Relaxed structures: LaPd4Zn

One point defect at a time was put into LaPd4Zn: Zn vacancy; Pd vacancy (8-fold site); La interstitial. The perfect cell has 36 atoms. Its lattice was held, and the atoms relaxed.

A neutral Zn vacancy in LaPd4Zn (Cmmm), 36-atom cell, relaxed in r2SCAN:
{"group": "Cmmm", "cell": {"a": 8.748, "b": 16.654, "c": 8.932}, "sites": [["La", "4l", 0, 0.5, 0.2485], ["La", "8n", 0, 0.1649, 0.2462], ["Pd", "4e", 0.25, 0.25, 0], ["Pd", "4f", 0.25, 0.25, 0.5], ["Pd", "8o", 0.1597, 0, 0.2477], ["Pd", "8p", 0.2496, 0.0817, 0], ["Pd", "8q", 0.2499, 0.0831, 0.5], ["Pd", "16r", 0.1625, 0.3334, 0.2502], ["Zn", "2d", 0, 0, 0.5], ["Zn", "4i", 0, 0.3354, 0], ["Zn", "4j", 0, 0.3329, 0.5]]}

A neutral Zn vacancy in LaPd4Zn (Cmmm), 36-atom cell, relaxed in PBEsol:
{"group": "Cmmm", "cell": {"a": 8.706, "b": 16.448, "c": 8.853}, "sites": [["La", "4l", 0, 0.5, 0.2491], ["La", "8n", 0, 0.1653, 0.2462], ["Pd", "4e", 0.25, 0.25, 0], ["Pd", "4f", 0.25, 0.25, 0.5], ["Pd", "8o", 0.1598, 0, 0.2478], ["Pd", "8p", 0.2474, 0.0818, 0], ["Pd", "8q", 0.25, 0.417, 0.5], ["Pd", "16r", 0.1633, 0.3337, 0.25], ["Zn", "2d", 0, 0, 0.5], ["Zn", "4i", 0, 0.336, 0], ["Zn", "4j", 0, 0.333, 0.5]]}

A neutral Pd vacancy (8-fold site) in LaPd4Zn (Cmmm), 36-atom cell, relaxed in r2SCAN:
{"group": "P2/m", "cell": {"a": 8.748, "b": 8.932, "c": 9.406, "beta": 117.71}, "sites": [["La", "2k", 0, 0.249, 0.5], ["La", "4o", 0.3379, 0.2532, 0.1686], ["Pd", "1b", 0, 0.5, 0], ["Pd", "1d", 0.5, 0, 0], ["Pd", "1e", 0.5, 0.5, 0], ["Pd", "2m", 0.1645, 0, 0.3313], ["Pd", "2m", 0.3349, 0, 0.6672], ["Pd", "2n", 0.1664, 0.5, 0.3294], ["Pd", "2n", 0.3318, 0.5, 0.6658], ["Pd", "4o", 0.0045, 0.244, 0.8418], ["Pd", "4o", 0.323, 0.2498, 0.8329], ["Pd", "4o", 0.3356, 0.2501, 0.4964], ["Zn", "1g", 0.5, 0, 0.5], ["Zn", "1h", 0.5, 0.5, 0.5], ["Zn", "2m", 0.1634, 0, 0.8353], ["Zn", "2n", 0.1652, 0.5, 0.8347]]}

A neutral Pd vacancy (8-fold site) in LaPd4Zn (Cmmm), 36-atom cell, relaxed in PBEsol:
{"group": "P2/m", "cell": {"a": 8.706, "b": 8.853, "c": 9.305, "beta": 117.89}, "sites": [["La", "2k", 0, 0.2487, 0.5], ["La", "4o", 0.3385, 0.2537, 0.1688], ["Pd", "1b", 0, 0.5, 0], ["Pd", "1d", 0.5, 0, 0], ["Pd", "1e", 0.5, 0.5, 0], ["Pd", "2m", 0.1649, 0, 0.3301], ["Pd", "2m", 0.3329, 0, 0.6664], ["Pd", "2n", 0.1662, 0.5, 0.3296], ["Pd", "2n", 0.3317, 0.5, 0.6657], ["Pd", "4o", 0.0039, 0.2444, 0.8422], ["Pd", "4o", 0.3235, 0.2496, 0.833], ["Pd", "4o", 0.3348, 0.25, 0.4961], ["Zn", "1g", 0.5, 0, 0.5], ["Zn", "1h", 0.5, 0.5, 0.5], ["Zn", "2m", 0.1634, 0, 0.8373], ["Zn", "2n", 0.1652, 0.5, 0.8346]]}

A neutral La interstitial in LaPd4Zn (Cmmm), 36-atom cell, relaxed in r2SCAN:
37
Lattice="0 8.7482 0 0 0 8.9316 8.327 -4.3741 0" pbc="T T T"
Pd 2.755 -1.355 0.008
Pd 5.486 -2.845 0.062
Pd 8.111 -1.407 0.117
Pd 7.637 -3.584 2.233
La 6.04 -1.143 2.233
Zn 2.697 0.06 2.233
Pd 4.136 2.053 2.233
Pd 6.787 2.108 2.233
Pd 1.442 2.418 2.233
Zn 5.293 4.312 2.233
Zn 0.327 4.616 2.233
Pd 3.645 6.174 2.233
Pd 1.066 7.001 2.233
Pd 8.111 -1.407 4.349
Pd 5.486 -2.845 4.404
Pd 2.755 -1.355 4.458
Pd 8.207 1.406 4.475
Pd 2.635 1.485 4.479
Pd 5.465 3.118 4.468
La 2.636 4.405 4.554
La 8.314 4.341 4.761
La 5.354 0.318 4.905
Pd 4.096 -2.085 6.699
Pd 6.825 -2.094 6.699
Zn 8.223 0.042 6.699
Zn 2.646 0.072 6.699
Pd 1.229 2.256 6.699
Pd 6.856 2.295 6.699
Pd 3.999 2.361 6.699
Zn 5.445 4.494 6.699
Pd 1.331 6.578 6.699
La 5.354 0.318 8.493
La 8.314 4.341 8.636
La 2.636 4.405 8.843
Pd 8.207 1.406 8.922
Pd 2.635 1.485 8.919
Pd 5.465 3.118 8.929

A neutral La interstitial in LaPd4Zn (Cmmm), 36-atom cell, relaxed in PBEsol:
37
Lattice="0 8.7063 0 0 0 8.8531 8.2241 -4.3531 0" pbc="T T T"
Pd 2.714 -1.357 0.009
Pd 5.403 3.086 -0.001
Pd 5.425 -2.832 0.074
Pd 8.013 -1.405 0.122
Pd 7.52 -3.509 2.213
La 5.933 -1.083 2.213
Zn 2.673 0.057 2.213
Pd 4.082 2.048 2.213
Pd 6.698 2.081 2.213
Pd 1.433 2.404 2.213
Zn 5.219 4.289 2.213
Zn 0.344 4.593 2.213
Pd 3.584 6.135 2.213
Pd 1.035 6.991 2.213
Pd 8.013 -1.405 4.305
Pd 5.425 -2.832 4.352
Pd 2.714 -1.357 4.418
Pd 8.111 1.409 4.433
Pd 2.604 1.479 4.44
Pd 5.403 3.086 4.427
La 2.611 4.38 4.532
La 8.206 4.324 4.72
La 5.295 0.296 4.879
Pd 4.047 -2.082 6.64
Pd 6.741 -2.084 6.64
Zn 8.125 0.042 6.64
Zn 2.611 0.068 6.64
Pd 1.215 2.244 6.64
Pd 3.954 2.342 6.64
Pd 6.776 2.282 6.64
Zn 5.381 4.468 6.64
Pd 1.315 6.544 6.64
La 5.295 0.296 8.4
La 8.206 4.324 8.56
La 2.611 4.38 8.748
Pd 8.111 1.409 8.847
Pd 2.604 1.479 8.84
